Relaxed structures from a DFT study of the reaction SiH2Cl2(g) → SiHCl2* + H* (dissociative adsorption; SiHCl2 goes to the Ge atom and H to the Si atom) at neighbouring atoms of two dimers in one row (bare Si and bare Ge) on clean Si(001)-2×1

They can include metastable forms and reference structures, such as a clean host or a free molecule. Learned potentials proposed many of the starting structures, and made any amorphous part.

A slab (Cl2GeH34Si112), relaxed in r2SCAN+rVV10 with the first 64 atoms held:
149
Lattice="15.3748 0 0 0 15.3748 0 0 0 27.5" pbc="T T F"
H 1.922 0.789 6
H 5.766 0.789 6
H 9.609 0.789 6
H 13.453 0.789 6
H 1.922 3.055 6
H 5.766 3.055 6
H 9.609 3.055 6
H 13.453 3.055 6
H 1.922 4.633 6
H 5.766 4.633 6
H 9.609 4.633 6
H 13.453 4.633 6
H 1.922 6.899 6
H 5.766 6.899 6
H 9.609 6.899 6
H 13.453 6.899 6
H 1.922 8.476 6
H 5.766 8.476 6
H 9.609 8.476 6
H 13.453 8.476 6
H 1.922 10.742 6
H 5.766 10.742 6
H 9.609 10.742 6
H 13.453 10.742 6
H 1.922 12.32 6
H 5.766 12.32 6
H 9.609 12.32 6
H 13.453 12.32 6
H 1.922 14.586 6
H 5.766 14.586 6
H 9.609 14.586 6
H 13.453 14.586 6
Si 1.922 1.922 6.968
Si 5.766 1.922 6.968
Si 9.609 1.922 6.968
Si 13.453 1.922 6.968
Si 1.922 5.766 6.968
Si 5.766 5.766 6.968
Si 9.609 5.766 6.968
Si 13.453 5.766 6.968
Si 1.922 9.609 6.968
Si 5.766 9.609 6.968
Si 9.609 9.609 6.968
Si 13.453 9.609 6.968
Si 1.922 13.453 6.968
Si 5.766 13.453 6.968
Si 9.609 13.453 6.968
Si 13.453 13.453 6.968
Si 0 1.922 8.327
Si 3.844 1.922 8.327
Si 7.687 1.922 8.327
Si 11.531 1.922 8.327
Si 0 5.766 8.327
Si 3.844 5.766 8.327
Si 7.687 5.766 8.327
Si 11.531 5.766 8.327
Si 0 9.609 8.327
Si 3.844 9.609 8.327
Si 7.687 9.609 8.327
Si 11.531 9.609 8.327
Si 0 13.453 8.327
Si 3.844 13.453 8.327
Si 7.687 13.453 8.327
Si 11.531 13.453 8.327
Si 3.9 0.003 9.676
Si 7.671 0.001 9.685
Si 11.588 0 9.687
Si 15.355 0.001 9.686
Si 3.863 3.843 9.686
Si 7.627 3.845 9.685
Si 11.544 3.842 9.687
Si 15.315 3.842 9.678
Si 3.904 7.686 9.678
Si 7.668 7.688 9.686
Si 11.584 7.689 9.686
Si 15.357 7.686 9.683
Si 3.863 11.531 9.684
Si 7.64 11.528 9.688
Si 11.554 11.53 9.685
Si 15.316 11.533 9.679
Si 1.95 0 10.94
Si 1.892 3.842 10.939
Si 1.951 7.684 10.938
Si 1.894 11.531 10.939
Si 9.58 3.845 10.952
Si 9.632 7.69 10.954
Si 9.597 11.513 10.958
Si 9.634 15.371 10.953
Si 5.785 0.014 11.128
Si 13.478 0.001 11.144
Si 5.739 3.848 11.144
Si 13.429 3.836 11.132
Si 5.785 7.681 11.135
Si 13.478 7.688 11.135
Si 5.744 11.529 11.134
Si 13.434 11.538 11.137
Si 1.921 1.921 12.266
Si 9.605 1.92 12.283
Si 1.924 5.763 12.267
Si 9.575 5.77 12.27
Si 1.924 9.606 12.262
Si 9.608 9.598 12.293
Si 9.64 13.441 12.264
Si 1.922 13.453 12.266
Si 13.472 5.759 12.53
Si 5.751 9.606 12.537
Si 13.473 9.612 12.536
Si 5.74 13.466 12.521
Si 5.763 1.925 12.551
Si 13.454 1.924 12.553
Si 5.771 5.766 12.556
Si 13.455 13.457 12.553
Si 7.778 13.456 13.732
Si 3.735 1.818 13.803
Si 11.427 1.821 13.815
Si 0.108 2.028 13.805
Si 7.783 2.053 13.821
Si 0.111 5.654 13.803
Si 7.804 5.707 13.801
Si 11.439 5.799 13.759
Si 3.74 5.876 13.802
Si 3.733 9.503 13.794
Si 7.781 9.578 13.766
Si 11.45 9.605 13.782
Si 0.115 9.721 13.8
Si 0.11 13.344 13.804
Si 11.423 13.532 13.796
Si 3.733 13.566 13.802
Si 8.713 0.053 14.539
Si 2.853 3.849 14.537
Si 10.494 3.823 14.544
Si 0.992 7.688 14.532
Si 2.861 11.533 14.538
Si 0.995 15.373 14.538
Si 10.872 11.559 14.931
Si 8.361 7.659 14.994
Si 10.761 7.691 14.955
Ge 8.436 11.531 15.002
Si 10.928 15.366 15.239
Si 3.219 0.003 15.266
Si 0.629 3.842 15.265
Si 8.279 3.876 15.253
Si 3.215 7.693 15.258
Si 0.634 11.532 15.268
H 7.841 7.669 16.39
Cl 5.503 10.934 16.97
Si 7.465 11.554 17.153
H 7.435 12.874 17.818
Cl 8.453 10.25 18.387

A slab (Cl2GeH34Si112), relaxed in r2SCAN+rVV10 with the first 64 atoms held:
149
Lattice="15.3748 0 0 0 15.3748 0 0 0 27.5" pbc="T T F"
H 1.922 0.789 6
H 5.766 0.789 6
H 9.609 0.789 6
H 13.453 0.789 6
H 1.922 3.055 6
H 5.766 3.055 6
H 9.609 3.055 6
H 13.453 3.055 6
H 1.922 4.633 6
H 5.766 4.633 6
H 9.609 4.633 6
H 13.453 4.633 6
H 1.922 6.899 6
H 5.766 6.899 6
H 9.609 6.899 6
H 13.453 6.899 6
H 1.922 8.476 6
H 5.766 8.476 6
H 9.609 8.476 6
H 13.453 8.476 6
H 1.922 10.742 6
H 5.766 10.742 6
H 9.609 10.742 6
H 13.453 10.742 6
H 1.922 12.32 6
H 5.766 12.32 6
H 9.609 12.32 6
H 13.453 12.32 6
H 1.922 14.586 6
H 5.766 14.586 6
H 9.609 14.586 6
H 13.453 14.586 6
Si 1.922 1.922 6.968
Si 5.766 1.922 6.968
Si 9.609 1.922 6.968
Si 13.453 1.922 6.968
Si 1.922 5.766 6.968
Si 5.766 5.766 6.968
Si 9.609 5.766 6.968
Si 13.453 5.766 6.968
Si 1.922 9.609 6.968
Si 5.766 9.609 6.968
Si 9.609 9.609 6.968
Si 13.453 9.609 6.968
Si 1.922 13.453 6.968
Si 5.766 13.453 6.968
Si 9.609 13.453 6.968
Si 13.453 13.453 6.968
Si 0 1.922 8.327
Si 3.844 1.922 8.327
Si 7.687 1.922 8.327
Si 11.531 1.922 8.327
Si 0 5.766 8.327
Si 3.844 5.766 8.327
Si 7.687 5.766 8.327
Si 11.531 5.766 8.327
Si 0 9.609 8.327
Si 3.844 9.609 8.327
Si 7.687 9.609 8.327
Si 11.531 9.609 8.327
Si 0 13.453 8.327
Si 3.844 13.453 8.327
Si 7.687 13.453 8.327
Si 11.531 13.453 8.327
Si 3.903 0 9.68
Si 15.357 0.002 9.684
Si 3.858 3.843 9.682
Si 7.621 3.843 9.679
Si 11.548 3.843 9.686
Si 15.31 3.843 9.682
Si 3.904 7.687 9.681
Si 7.674 7.689 9.687
Si 11.596 7.689 9.687
Si 15.36 7.687 9.687
Si 3.859 11.531 9.683
Si 7.622 11.531 9.679
Si 11.551 11.531 9.685
Si 15.311 11.531 9.679
Si 7.674 15.373 9.688
Si 11.595 15.373 9.687
Si 1.949 0.003 10.94
Si 1.89 3.844 10.94
Si 9.576 3.842 10.937
Si 1.952 7.692 10.946
Si 1.889 11.532 10.936
Si 9.578 11.532 10.933
Si 9.643 7.694 10.951
Si 9.642 15.366 10.954
Si 5.791 0.001 11.134
Si 13.484 0.001 11.146
Si 5.734 3.842 11.136
Si 13.425 3.843 11.145
Si 5.791 7.686 11.134
Si 13.485 7.687 11.146
Si 5.737 11.53 11.136
Si 13.429 11.531 11.141
Si 1.922 1.924 12.269
Si 9.605 1.923 12.27
Si 1.921 5.765 12.265
Si 9.606 5.763 12.267
Si 1.922 9.616 12.271
Si 9.607 9.624 12.276
Si 9.603 13.437 12.28
Si 1.917 13.455 12.257
Si 5.763 1.92 12.543
Si 5.763 5.764 12.541
Si 5.763 9.606 12.539
Si 5.761 13.454 12.537
Si 13.457 1.923 12.557
Si 13.456 5.763 12.556
Si 13.47 9.612 12.551
Si 13.469 13.451 12.551
Si 3.742 1.805 13.802
Si 11.422 1.821 13.805
Si 0.113 2.026 13.81
Si 7.784 2.034 13.801
Si 0.112 5.656 13.806
Si 7.785 5.652 13.798
Si 3.74 5.867 13.795
Si 11.422 5.867 13.804
Si 3.735 9.506 13.787
Si 11.439 9.515 13.8
Si 0.118 9.734 13.817
Si 7.781 9.713 13.798
Si 0.121 13.331 13.812
Si 7.774 13.353 13.803
Si 3.725 13.548 13.767
Si 11.438 13.55 13.801
Si 8.665 0.002 14.519
Si 2.867 3.836 14.539
Si 10.523 3.844 14.542
Si 0.992 7.694 14.525
Si 8.665 7.686 14.514
Si 1.002 15.365 14.528
Si 2.914 11.528 14.632
Si 10.571 11.533 14.565
Si 3.212 7.687 15.237
Si 10.884 7.694 15.241
Si 3.227 15.355 15.244
Si 10.887 15.37 15.246
Si 0.644 3.843 15.263
Si 8.296 3.844 15.266
Si 0.635 11.533 15.31
Ge 8.266 11.533 15.388
H 5.793 9.444 16.389
Cl 4.279 11.816 17.035
Si 5.438 10.182 17.613
H 6.577 10.743 18.353
Cl 4.341 9.009 18.853

A slab (Cl2GeH34Si112), relaxed in r2SCAN+rVV10 with the first 64 atoms held:
149
Lattice="15.3748 0 0 0 15.3748 0 0 0 27.5" pbc="T T F"
H 1.922 0.789 6
H 5.766 0.789 6
H 9.609 0.789 6
H 13.453 0.789 6
H 1.922 3.055 6
H 5.766 3.055 6
H 9.609 3.055 6
H 13.453 3.055 6
H 1.922 4.633 6
H 5.766 4.633 6
H 9.609 4.633 6
H 13.453 4.633 6
H 1.922 6.899 6
H 5.766 6.899 6
H 9.609 6.899 6
H 13.453 6.899 6
H 1.922 8.476 6
H 5.766 8.476 6
H 9.609 8.476 6
H 13.453 8.476 6
H 1.922 10.742 6
H 5.766 10.742 6
H 9.609 10.742 6
H 13.453 10.742 6
H 1.922 12.32 6
H 5.766 12.32 6
H 9.609 12.32 6
H 13.453 12.32 6
H 1.922 14.586 6
H 5.766 14.586 6
H 9.609 14.586 6
H 13.453 14.586 6
Si 1.922 1.922 6.968
Si 5.766 1.922 6.968
Si 9.609 1.922 6.968
Si 13.453 1.922 6.968
Si 1.922 5.766 6.968
Si 5.766 5.766 6.968
Si 9.609 5.766 6.968
Si 13.453 5.766 6.968
Si 1.922 9.609 6.968
Si 5.766 9.609 6.968
Si 9.609 9.609 6.968
Si 13.453 9.609 6.968
Si 1.922 13.453 6.968
Si 5.766 13.453 6.968
Si 9.609 13.453 6.968
Si 13.453 13.453 6.968
Si 0 1.922 8.327
Si 3.844 1.922 8.327
Si 7.687 1.922 8.327
Si 11.531 1.922 8.327
Si 0 5.766 8.327
Si 3.844 5.766 8.327
Si 7.687 5.766 8.327
Si 11.531 5.766 8.327
Si 0 9.609 8.327
Si 3.844 9.609 8.327
Si 7.687 9.609 8.327
Si 11.531 9.609 8.327
Si 0 13.453 8.327
Si 3.844 13.453 8.327
Si 7.687 13.453 8.327
Si 11.531 13.453 8.327
Si 3.903 0.001 9.681
Si 15.357 0.002 9.684
Si 3.858 3.843 9.683
Si 7.622 3.843 9.68
Si 11.548 3.843 9.685
Si 15.31 3.843 9.682
Si 3.903 7.687 9.682
Si 7.674 7.689 9.688
Si 11.596 7.689 9.686
Si 15.36 7.687 9.686
Si 3.858 11.531 9.683
Si 7.623 11.531 9.679
Si 11.551 11.531 9.685
Si 15.311 11.531 9.679
Si 7.674 15.373 9.688
Si 11.595 15.373 9.686
Si 1.948 0.003 10.942
Si 1.89 3.844 10.939
Si 9.577 3.843 10.938
Si 1.951 7.692 10.947
Si 1.889 11.532 10.936
Si 9.579 11.532 10.934
Si 9.643 7.694 10.951
Si 9.643 15.367 10.953
Si 5.791 0.002 11.136
Si 13.484 -0.001 11.144
Si 5.735 3.842 11.138
Si 13.425 3.842 11.143
Si 5.791 7.685 11.136
Si 13.485 7.688 11.144
Si 5.737 11.53 11.137
Si 13.429 11.531 11.14
Si 1.923 1.925 12.269
Si 9.606 1.923 12.27
Si 1.921 5.764 12.265
Si 9.606 5.764 12.269
Si 1.923 9.616 12.27
Si 9.606 9.624 12.276
Si 9.602 13.438 12.279
Si 1.918 13.454 12.258
Si 5.763 1.922 12.546
Si 5.763 5.763 12.545
Si 5.763 9.605 12.54
Si 13.47 9.612 12.55
Si 5.761 13.455 12.538
Si 13.456 1.921 12.553
Si 13.455 5.764 12.552
Si 13.469 13.45 12.55
Si 3.739 1.809 13.806
Si 11.426 1.818 13.803
Si 0.11 2.025 13.806
Si 7.787 2.034 13.804
Si 0.109 5.656 13.802
Si 7.788 5.653 13.802
Si 3.737 5.863 13.798
Si 11.425 5.87 13.802
Si 3.734 9.506 13.788
Si 11.44 9.515 13.798
Si 0.117 9.736 13.815
Si 7.781 9.712 13.8
Si 0.119 13.329 13.81
Si 7.775 13.354 13.804
Si 3.725 13.548 13.77
Si 11.439 13.551 13.799
Si 8.669 0.002 14.52
Si 2.855 3.836 14.544
Si 10.535 3.844 14.541
Si 0.988 7.694 14.522
Si 8.668 7.687 14.517
Si 0.999 15.365 14.525
Si 2.916 11.528 14.637
Si 10.569 11.533 14.56
Si 3.207 7.686 15.236
Si 10.89 7.695 15.242
Si 3.221 15.355 15.243
Si 10.892 15.37 15.246
Si 0.629 3.842 15.263
Si 8.309 3.844 15.265
Si 0.635 11.533 15.31
Ge 8.267 11.534 15.389
H 5.791 9.458 16.378
Cl 4.251 11.805 17.047
Si 5.436 10.183 17.609
H 6.572 10.758 18.342
Cl 4.366 8.989 18.852

A slab (Cl2GeH34Si112), relaxed in r2SCAN+rVV10 with the first 64 atoms held:
149
Lattice="15.3748 0 0 0 15.3748 0 0 0 27.5" pbc="T T F"
H 1.922 0.789 6
H 5.766 0.789 6
H 9.609 0.789 6
H 13.453 0.789 6
H 1.922 3.055 6
H 5.766 3.055 6
H 9.609 3.055 6
H 13.453 3.055 6
H 1.922 4.633 6
H 5.766 4.633 6
H 9.609 4.633 6
H 13.453 4.633 6
H 1.922 6.899 6
H 5.766 6.899 6
H 9.609 6.899 6
H 13.453 6.899 6
H 1.922 8.476 6
H 5.766 8.476 6
H 9.609 8.476 6
H 13.453 8.476 6
H 1.922 10.742 6
H 5.766 10.742 6
H 9.609 10.742 6
H 13.453 10.742 6
H 1.922 12.32 6
H 5.766 12.32 6
H 9.609 12.32 6
H 13.453 12.32 6
H 1.922 14.586 6
H 5.766 14.586 6
H 9.609 14.586 6
H 13.453 14.586 6
Si 1.922 1.922 6.968
Si 5.766 1.922 6.968
Si 9.609 1.922 6.968
Si 13.453 1.922 6.968
Si 1.922 5.766 6.968
Si 5.766 5.766 6.968
Si 9.609 5.766 6.968
Si 13.453 5.766 6.968
Si 1.922 9.609 6.968
Si 5.766 9.609 6.968
Si 9.609 9.609 6.968
Si 13.453 9.609 6.968
Si 1.922 13.453 6.968
Si 5.766 13.453 6.968
Si 9.609 13.453 6.968
Si 13.453 13.453 6.968
Si 0 1.922 8.327
Si 3.844 1.922 8.327
Si 7.687 1.922 8.327
Si 11.531 1.922 8.327
Si 0 5.766 8.327
Si 3.844 5.766 8.327
Si 7.687 5.766 8.327
Si 11.531 5.766 8.327
Si 0 9.609 8.327
Si 3.844 9.609 8.327
Si 7.687 9.609 8.327
Si 11.531 9.609 8.327
Si 0 13.453 8.327
Si 3.844 13.453 8.327
Si 7.687 13.453 8.327
Si 11.531 13.453 8.327
Si 3.907 0.001 9.681
Si 7.672 -0.001 9.688
Si 11.59 -0.002 9.684
Si 15.358 0 9.684
Si 3.861 3.843 9.686
Si 7.624 3.844 9.684
Si 11.546 3.843 9.684
Si 15.31 3.843 9.681
Si 3.909 7.686 9.679
Si 7.674 7.689 9.688
Si 11.593 7.689 9.682
Si 15.36 7.687 9.684
Si 3.862 11.531 9.685
Si 7.625 11.53 9.683
Si 11.548 11.532 9.683
Si 15.312 11.531 9.68
Si 1.953 0 10.94
Si 1.889 3.843 10.939
Si 9.58 3.846 10.944
Si 1.955 7.687 10.937
Si 9.643 7.698 10.95
Si 1.891 11.53 10.939
Si 9.582 11.53 10.941
Si 9.638 15.369 10.952
Si 5.791 0.004 11.141
Si 13.48 0 11.137
Si 5.737 3.844 11.144
Si 13.423 3.843 11.138
Si 5.792 7.686 11.139
Si 13.482 7.686 11.137
Si 5.738 11.532 11.143
Si 13.426 11.528 11.136
Si 1.918 1.922 12.267
Si 9.606 1.922 12.273
Si 1.921 5.766 12.265
Si 9.607 5.769 12.265
Si 1.924 9.608 12.265
Si 9.606 9.623 12.279
Si 9.601 13.442 12.278
Si 1.919 13.452 12.266
Si 13.449 1.921 12.545
Si 13.45 5.765 12.544
Si 5.768 9.606 12.546
Si 13.454 9.607 12.542
Si 5.763 13.459 12.548
Si 13.454 13.45 12.541
Si 5.764 1.923 12.555
Si 5.766 5.766 12.551
Si 3.732 1.816 13.804
Si 11.425 1.81 13.803
Si 0.099 2.028 13.799
Si 7.792 2.035 13.813
Si 0.103 5.659 13.798
Si 7.806 5.666 13.785
Si 3.735 5.873 13.801
Si 11.424 5.87 13.796
Si 3.74 9.502 13.801
Si 11.436 9.502 13.808
Si 0.106 9.713 13.797
Si 7.797 9.708 13.788
Si 0.102 13.342 13.799
Si 7.781 13.353 13.81
Si 11.432 13.54 13.798
Si 3.734 13.561 13.801
Si 8.68 0.001 14.526
Si 2.843 3.845 14.536
Si 10.544 3.843 14.531
Si 0.99 7.685 14.536
Si 2.851 11.53 14.533
Si 0.977 15.373 14.537
Si 10.558 11.519 14.555
Si 8.597 7.691 14.665
Si 10.904 15.362 15.25
Si 3.2 0 15.256
Si 0.617 3.844 15.257
Si 8.324 3.858 15.251
Si 3.215 7.688 15.261
Si 10.914 7.681 15.265
Si 0.625 11.527 15.257
Ge 8.261 11.526 15.391
Cl 7.544 7.693 16.972
H 9.73 9.536 17.501
Si 9.122 8.394 18.194
H 9.981 7.244 18.491
Cl 8.204 9.027 19.896
